Relaxed structures from a DFT study of a Si dangling bond (backed by two Si and one O) near the interface of ZrO2/SiO2 on Si(001)

They can include metastable forms and reference structures, such as a clean host or a free molecule. Learned potentials proposed many of the starting structures, and made any amorphous part.

A periodic cell (H7O260Si244Zr66, charge -1), relaxed in HSE06:
577
Lattice="10.8885 10.8885 0 -10.8885 10.8885 0 1.0815 -0.3679 38.1182" pbc="T T T"
O -2.563 8.102 0.225
O -8.03 13.605 0.164
O 2.859 13.604 0.164
O -2.563 18.991 0.224
Si -1.423 9.257 0.292
Si -6.853 14.728 0.305
Si 4.035 14.727 0.305
Si -1.423 20.146 0.291
Si 1.601 1.717 0.434
Si 2.007 7.043 0.393
Si 1.601 12.605 0.434
Si 2.007 17.931 0.393
Si -3.682 6.965 0.52
Si -6.782 9.378 0.456
Si 4.106 9.378 0.455
Si -3.683 17.854 0.518
Si -1.709 3.563 0.644
Si -3.381 12.674 0.598
Si 7.508 12.675 0.598
Si -1.71 14.452 0.643
Si 0.247 8.137 1.572
Si -8.06 10.933 1.647
Si 2.829 10.933 1.646
Si 0.246 19.026 1.571
Si 3.027 5.449 1.736
Si -2.408 10.894 1.74
Si 8.48 10.894 1.739
Si -5.216 13.658 1.683
Si 5.673 13.658 1.683
Si 3.027 16.337 1.736
Si -2.578 5.377 1.826
Si -5.252 8.182 1.773
Si 5.637 8.182 1.772
Si -2.579 16.265 1.824
Si 0.106 2.749 1.874
Si 0.106 13.636 1.873
Si -1.101 6.785 3.022
Si -9.361 9.525 3.024
Si 1.529 9.525 3.024
Si -6.618 12.259 3.004
Si 4.271 12.258 3.004
Si -1.103 17.674 3.019
Si 1.561 4.148 3.09
Si -6.548 6.789 3.149
Si 4.341 6.789 3.149
Si -3.855 9.561 3.074
Si 7.033 9.561 3.073
Si 1.56 15.035 3.088
Si -1.104 1.283 3.214
Si -3.965 4.098 3.182
Si -1.104 12.171 3.214
Si -3.965 14.987 3.182
Si -7.977 8.181 4.409
Si -2.483 8.156 4.397
Si 2.912 8.181 4.41
Si -5.259 10.907 4.41
Si 5.629 10.907 4.409
Si -7.96 13.62 4.404
Si 2.928 13.619 4.402
Si -2.483 19.044 4.396
Si -2.539 2.7 4.46
Si 0.214 5.479 4.464
Si -10.633 10.828 4.52
Si 0.255 10.827 4.52
Si -2.54 13.588 4.46
Si 0.211 16.366 4.459
Si -5.247 5.457 4.561
Si -5.247 16.346 4.561
Si -1.157 4.083 5.798
Si 4.25 4.074 5.83
Si -3.832 6.826 5.829
Si 1.567 6.836 5.806
Si -6.605 9.535 5.785
Si -1.152 9.488 5.822
Si 4.285 9.535 5.786
Si -3.908 12.245 5.804
Si 6.981 12.244 5.804
Si -9.285 12.253 5.813
Si 1.605 12.251 5.812
Si -1.157 14.972 5.797
Si 4.251 14.961 5.829
Si -3.833 17.716 5.828
Si 1.563 17.723 5.799
Si -1.154 20.378 5.821
Si -2.528 10.878 7.139
Si 8.362 10.88 7.14
Si 0.213 2.723 7.16
Si -2.495 5.442 7.192
Si 2.908 5.465 7.164
Si 0.206 8.149 7.193
Si -5.229 8.184 7.162
Si 5.66 8.184 7.165
Si -7.938 10.899 7.186
Si 2.951 10.898 7.187
Si -5.253 13.609 7.167
Si 0.212 13.609 7.157
Si 5.638 13.61 7.167
Si -2.498 16.33 7.191
Si 2.904 16.353 7.156
Si 0.205 19.037 7.188
Si -1.175 1.357 8.502
Si -3.889 4.075 8.526
Si 1.558 4.111 8.521
Si -6.601 6.802 8.509
Si 4.292 6.804 8.519
Si -9.322 9.521 8.521
Si -3.861 9.538 8.529
Si 1.571 9.521 8.527
Si 7.026 9.541 8.529
Si -1.173 12.242 8.5
Si -3.893 14.965 8.526
Si 1.56 14.996 8.517
Si -1.144 6.799 8.569
Si -6.579 12.261 8.552
Si 4.314 12.26 8.552
Si -1.147 17.69 8.565
Si 2.949 2.778 9.869
Si -5.246 5.444 9.88
Si 0.21 5.437 9.923
Si 5.639 5.437 9.893
Si -7.937 8.176 9.881
Si -2.525 8.17 9.909
Si 2.947 8.17 9.891
Si 8.365 8.175 9.91
Si -5.196 10.904 9.896
Si 0.163 10.857 9.856
Si 5.695 10.907 9.902
Si 11.058 10.865 9.852
Si -2.543 13.589 9.88
Si 8.355 13.598 9.888
Si 2.953 13.666 9.868
Si 0.21 16.325 9.913
Si 1.55 1.379 11.103
Si 1.559 12.257 11.099
Si -1.201 4.083 11.239
Si -3.906 6.803 11.243
Si 6.982 6.811 11.246
Si -6.535 9.526 11.226
Si 4.355 9.526 11.227
Si -1.204 14.966 11.223
Si 1.586 17.705 11.245
Si 4.301 4.106 11.31
Si 1.585 6.816 11.261
Si -1.179 9.524 11.3
Si 9.704 9.543 11.294
Si -3.863 12.241 11.314
Si 7.03 12.246 11.316
Si 4.32 14.99 11.299
Si -7.923 10.974 12.42
Si 2.963 10.964 12.432
Si 0.195 2.673 12.479
Si 0.172 13.534 12.461
Si -2.539 5.482 12.605
Si 0.2 8.147 12.624
Si -2.554 16.346 12.6
Si 2.969 16.404 12.635
Si 0.221 19.063 12.603
Si 2.939 5.492 12.659
Si -5.204 8.174 12.657
Si 5.678 8.171 12.668
Si -2.563 10.838 12.721
Si 8.339 10.862 12.736
Si -5.22 13.611 12.681
Si 5.687 13.622 12.692
Si 1.532 14.927 13.73
Si 1.443 4.117 13.8
Si -9.221 9.609 13.768
Si 1.661 9.587 13.766
Si 4.28 12.201 13.949
Si -3.851 4.127 14.049
Si -1.095 6.731 13.987
Si -6.631 12.214 13.953
Si -1.107 12.201 13.954
Si 9.79 12.238 13.962
Si -3.882 15.005 14.05
Si -1.16 17.704 13.952
Si -6.629 6.918 14.083
Si 4.24 6.91 14.079
Si -3.874 9.46 14.179
Si 7.006 9.48 14.174
Si 2.594 2.56 15.076
Si 2.621 13.401 15.092
Si 0.041 16.064 15.085
Si 0.563 0.2 15.182
Si -2.122 3.015 15.243
Si -7.604 8.782 15.236
Si 3.277 8.771 15.244
Si -5.787 10.407 15.236
Si 5.095 10.398 15.25
Si 0.564 11.063 15.184
Si -2.167 13.852 15.213
Si -5.014 5.761 15.341
Si 5.852 5.765 15.345
Si 0.171 5.304 15.378
Si -2.604 7.811 15.472
Si 8.241 7.846 15.493
O 1.568 1.402 15.622
O 1.561 12.279 15.623
O -1.04 4.115 15.75
O -1.052 14.97 15.69
O -3.819 6.768 15.793
O 7.065 6.763 15.791
H 0.82 16.686 16.177
O 3.062 3.307 16.447
O 3.039 14.209 16.44
O 0.324 10.252 16.592
H -5.515 10.827 16.641
H 5.378 10.831 16.649
O -2.715 13.096 16.557
O 8.169 13.111 16.555
O 0.327 21.151 16.587
O 2.516 8.68 16.725
O 2.503 19.556 16.711
O 5.148 5.398 16.767
O 5.154 16.272 16.758
O -1.968 8.082 16.983
O -1.98 18.985 16.987
Si 1.295 9.366 17.561
Si 1.298 20.266 17.553
Si 2.592 3.386 17.985
Si 2.588 14.283 17.987
O -4.406 14.434 17.978
O 6.484 14.43 18.004
O -0.841 16.829 18.048
O 1.077 3.98 18.15
O -0.862 5.927 18.103
Si -3.013 13.619 18.055
Si 7.879 13.612 18.058
O 1.075 14.898 18.126
Si 5.319 4.646 18.173
Si -1.088 7.522 18.231
Si 5.325 15.537 18.173
Si -1.092 18.419 18.23
O 0.344 19.157 18.246
O 0.347 8.265 18.265
O -1.655 14.39 18.533
O -1.653 3.477 18.565
O -8.226 12.799 18.625
O 2.648 12.808 18.619
O 3.833 4.206 18.67
Si -0.376 4.499 18.696
O -8.916 10.268 18.727
O 1.965 10.273 18.729
O 3.83 15.102 18.661
Si -0.38 15.407 18.686
O -3.379 12.407 19.035
O 7.503 12.386 19.022
O -4.964 5.583 19.358
O 5.933 5.571 19.359
Si -8.829 11.652 19.561
Si 2.053 11.656 19.559
O -1.855 7.795 19.675
O -1.851 18.665 19.675
O 0.556 1.247 19.959
O 0.553 12.148 19.959
O -4.239 10.121 20.055
O 6.65 10.11 20.055
O -0.16 4.72 20.282
Si -3.35 11.465 20.33
Si 7.536 11.458 20.325
O -0.174 15.634 20.267
O -1.768 11.144 20.561
O 9.118 11.141 20.56
Si -4.522 5.21 20.871
O -7.958 11.482 20.913
O 2.93 11.491 20.907
Si -4.52 16.094 20.874
Si -0.493 1.028 21.14
Si -0.493 11.921 21.141
O -3.075 4.57 21.163
O -3.072 15.454 21.165
Si -1.69 8.011 21.273
Si -1.686 18.897 21.275
Zr -4.911 8.824 21.36
Zr 5.976 8.82 21.365
O -5.608 15.06 21.522
O 5.279 15.062 21.517
O -4.544 6.674 21.584
O 6.348 6.671 21.583
O -0.528 8.966 21.694
O -3.827 12.133 21.715
O 7.058 12.128 21.71
O -0.519 19.85 21.678
O 3.254 5.777 21.771
O 3.255 16.667 21.769
Zr -1.171 4.476 21.878
Zr -1.169 15.368 21.881
O -0.855 2.412 21.969
O -6.75 8.253 21.991
O 4.137 8.25 21.986
O -0.854 13.308 21.967
O -1.569 6.603 22.127
O -3.043 8.582 22.08
O 7.85 8.58 22.079
O -1.565 17.491 22.13
O 2.85 3.169 22.244
O 2.849 14.061 22.241
Si 3.893 4.383 22.284
O 1.547 7.698 22.265
Si 3.894 15.273 22.283
O 1.548 18.585 22.264
O 0.176 0.293 22.425
O 0.182 11.187 22.424
Si 3.015 7.199 22.482
Si 3.017 18.088 22.484
O -5.498 10.29 22.662
O 5.389 10.289 22.662
Zr -7.757 11.935 22.822
Zr 3.131 11.937 22.819
O 0.388 4.811 23.24
Zr 0.691 9.242 23.22
O 0.392 15.701 23.237
Zr 0.691 20.129 23.218
Zr -3.312 6.644 23.399
O -8.301 9.976 23.377
O 2.59 9.979 23.374
Zr -3.312 17.534 23.401
Zr -4.309 11.766 23.609
Zr 6.578 11.766 23.606
O -6.015 12.833 23.673
O 4.872 12.833 23.671
O 1.605 1.832 23.826
O 1.608 12.723 23.827
O 3.857 4.603 23.939
O -4.423 5.033 23.945
O 3.858 15.492 23.938
O -4.421 15.922 23.946
Zr -0.455 1.559 24.048
O -2.038 4.894 24.029
O -2.036 15.78 24.024
O 3.343 7.218 24.149
O 5.883 7.627 24.148
Zr -0.453 12.449 24.05
O -2.474 12.902 24.101
O 8.411 12.903 24.099
O 3.343 18.105 24.15
O -5.005 7.626 24.153
Zr -6.448 9.216 24.23
Zr 4.438 9.219 24.232
Zr 1.85 3.844 24.254
Zr 1.852 14.734 24.254
Zr -0.468 6.042 24.827
O 0.571 7.851 24.787
O -0.248 10.64 24.85
O 10.638 10.638 24.85
Zr -0.467 16.93 24.828
O 0.57 18.738 24.785
O -2.171 7.458 24.872
O -2.171 18.346 24.873
O -4.654 10.175 24.987
O 6.235 10.176 24.985
Zr 5.032 5.947 25.104
Zr -3.376 14.526 25.143
Zr 7.512 14.527 25.143
Zr 5.033 16.834 25.105
O -7.173 11.214 25.202
O 3.717 11.212 25.204
O 0.113 3.082 25.359
O 0.113 13.974 25.359
O 1.374 5.496 25.56
O -4.314 12.591 25.624
O 6.573 12.59 25.623
O 1.374 16.384 25.559
Zr -6.355 13.094 25.82
Zr 4.534 13.093 25.82
O 2.713 3.034 25.997
O 2.713 13.924 25.997
Zr 2.14 7.325 26.138
O -7.179 8.774 26.14
O 3.709 8.773 26.141
O -5.297 14.916 26.062
O 5.59 14.915 26.062
Zr 2.14 18.214 26.137
O -4.189 6.286 26.459
O 6.699 6.288 26.458
O 3.753 6.038 26.64
O -2.282 9.78 26.632
O 8.606 9.778 26.632
O 3.752 16.927 26.64
O -1.107 6.018 26.708
O -1.108 16.906 26.707
Zr -2.585 7.595 26.882
Zr 8.304 7.596 26.883
Zr -0.364 10.435 26.916
Zr 10.524 10.435 26.914
Zr -4.076 10.669 26.864
Zr 6.812 10.67 26.863
O 1.477 0.795 27.005
O -2.897 3.762 27.044
O 1.287 9.142 27.014
Zr -7.855 10.476 27.037
Zr 3.034 10.475 27.038
O 1.477 11.684 27.006
O -2.896 14.652 27.044
O 1.287 20.03 27.012
O -0.95 1.474 27.172
O -0.95 12.364 27.171
Zr 0.942 2.738 27.259
Zr 0.943 13.628 27.26
O -6.172 11.797 27.468
O 4.717 11.797 27.469
O -4.394 8.852 27.698
O 6.493 8.853 27.698
Zr -4.383 4.924 28.022
Zr -4.384 15.813 28.021
O -0.906 7.957 28.136
O -0.906 18.844 28.135
O 1.897 6.882 28.192
O 1.897 17.77 28.192
O -0.494 3.939 28.329
O -3.621 12.041 28.305
O 7.267 12.041 28.305
O -0.493 14.828 28.33
O 2.254 3.773 28.453
Zr -1.994 13.392 28.543
Zr 8.894 13.391 28.543
O 2.254 14.661 28.454
Zr 3.363 5.48 28.639
O -5.971 14.574 28.606
O 4.917 14.574 28.607
Zr 3.363 16.369 28.639
O -2.855 6.194 28.677
O -2.855 17.083 28.676
Zr -0.924 5.889 28.878
Zr -0.924 16.778 28.878
O -5.68 6.408 28.988
O 5.209 6.408 28.987
O -8.086 9.693 29.022
O 2.802 9.693 29.023
O -0.262 10.349 29.017
O 10.627 10.348 29.017
Zr 0.837 8.53 29.128
Zr 0.837 19.419 29.128
Zr -5.281 12.779 29.349
Zr 5.608 12.779 29.35
O 0.891 1.891 29.532
Zr -5.103 8.342 29.542
Zr 5.785 8.342 29.542
O 0.891 12.78 29.532
O -3.584 14.358 29.562
O 7.304 14.357 29.563
O -5.476 10.507 29.811
O 5.412 10.507 29.812
O -7.158 12.409 30.037
O 3.73 12.409 30.037
O 0.161 6.97 30.26
O 0.161 17.859 30.26
Zr 2.345 2.974 30.359
O -1.645 12.752 30.434
O 9.243 12.751 30.434
Zr 2.346 13.863 30.359
O 2.873 5.115 30.521
O -3.498 8.236 30.55
O 7.39 8.236 30.549
O 2.872 16.003 30.521
Zr -7.273 10.372 30.678
Zr 3.616 10.373 30.679
Zr 10.888 11.382 30.75
Zr -0.001 11.383 30.75
O -1.33 4.639 30.936
O -1.33 15.528 30.936
O 0.925 9.376 31.043
O 0.926 20.264 31.043
O -6.442 8.5 31.072
O 4.447 8.5 31.072
O -5.034 13.389 31.418
O 5.855 13.388 31.419
Zr -2.963 14.143 31.57
Zr 7.925 14.142 31.57
O 1.952 0.877 31.774
O 1.952 11.765 31.775
O 1.073 3.695 31.854
O 1.073 14.584 31.855
Si -3.171 8.429 32.118
Si 7.718 8.429 32.118
O 3.53 3.408 32.223
Si -0.295 4.506 32.156
O 3.53 14.297 32.223
Si -0.295 15.395 32.156
O -3.805 4.943 32.269
Zr 0.281 7.9 32.327
O -3.805 15.832 32.267
Zr 0.281 18.789 32.326
O 2.43 7.227 32.434
O -1.707 7.88 32.375
O 2.43 18.115 32.434
O -1.706 18.768 32.375
O -3.424 9.972 32.503
O 7.465 9.972 32.504
O -1.006 10.986 32.454
O 9.883 10.985 32.454
Zr 2.532 5.197 32.641
Zr 2.532 16.086 32.641
Si -6.051 13.497 32.688
Si 4.837 13.497 32.688
O 0.357 5.838 32.779
O -3.055 12.614 32.811
O 7.834 12.613 32.811
O 0.357 16.727 32.779
O -4.356 7.602 32.944
O 6.533 7.602 32.944
O -7.685 9.857 32.874
O 3.203 9.856 32.874
Si -2.472 11.149 33.111
Si 8.417 11.148 33.111
O -6.636 12.022 33.057
O 4.252 12.022 33.058
O 4.757 5.966 33.156
Zr -6.809 7.978 33.156
Zr 4.079 7.978 33.156
Si -8.145 11.382 33.161
Si 2.743 11.382 33.161
O 4.757 16.855 33.156
O -1.085 3.61 33.287
Si -4.488 5.956 33.29
Si 6.401 5.956 33.289
O -1.085 14.499 33.287
O -5.454 14.196 34.035
O 5.434 14.196 34.035
O 0.297 8.722 34.131
O 0.298 19.611 34.13
O 1.926 0.795 34.485
O 1.925 11.684 34.485
O 2.439 5.232 34.598
O 2.439 16.12 34.598
O -3.68 5.847 34.701
O -2.615 10.97 34.732
O 8.274 10.97 34.732
O -3.68 16.735 34.699
Si -0.882 3.445 34.941
Si -0.882 14.334 34.94
O 3.422 7.633 35.006
O 3.421 18.522 35.005
O 0.639 2.886 35.295
O 0.638 13.775 35.295
O -1.622 7.462 35.444
O -1.622 18.351 35.443
O 3.496 2.526 35.524
O -1.244 4.911 35.503
O -2.075 13.397 35.452
O 3.496 13.414 35.524
O 8.814 13.397 35.453
O -1.245 15.8 35.503
Si 1.968 1.943 35.64
Si 2.449 6.472 35.634
Si -0.133 8.142 35.567
Si 1.968 12.832 35.64
Si -5.768 13.676 35.565
Si 5.12 13.676 35.565
Si 2.449 17.361 35.633
Si -0.133 19.031 35.566
Si -2.394 6.059 35.681
O -4.671 12.462 35.701
O 6.218 12.462 35.701
Si -2.394 16.948 35.68
Si -3.06 12.139 35.755
Si 7.829 12.139 35.755
O 0.945 6.995 35.919
O 0.944 17.883 35.918
O -0.082 9.213 36.813
O -5.448 14.671 36.818
O 5.44 14.67 36.818
O -0.083 20.102 36.812
O 1.888 1.237 37.094
O 2.874 5.903 37.093
O 1.888 12.125 37.094
O 2.874 16.792 37.093
O -3.024 6 37.174
O -3.025 16.889 37.172
O -2.728 11.682 37.256
O 8.16 11.682 37.256
H -0.156 3.617 37.428
H -5.055 9.584 37.363
H 5.834 9.584 37.362
H -0.156 14.505 37.428
O -6.784 7.881 38.092
O 4.104 7.881 38.091
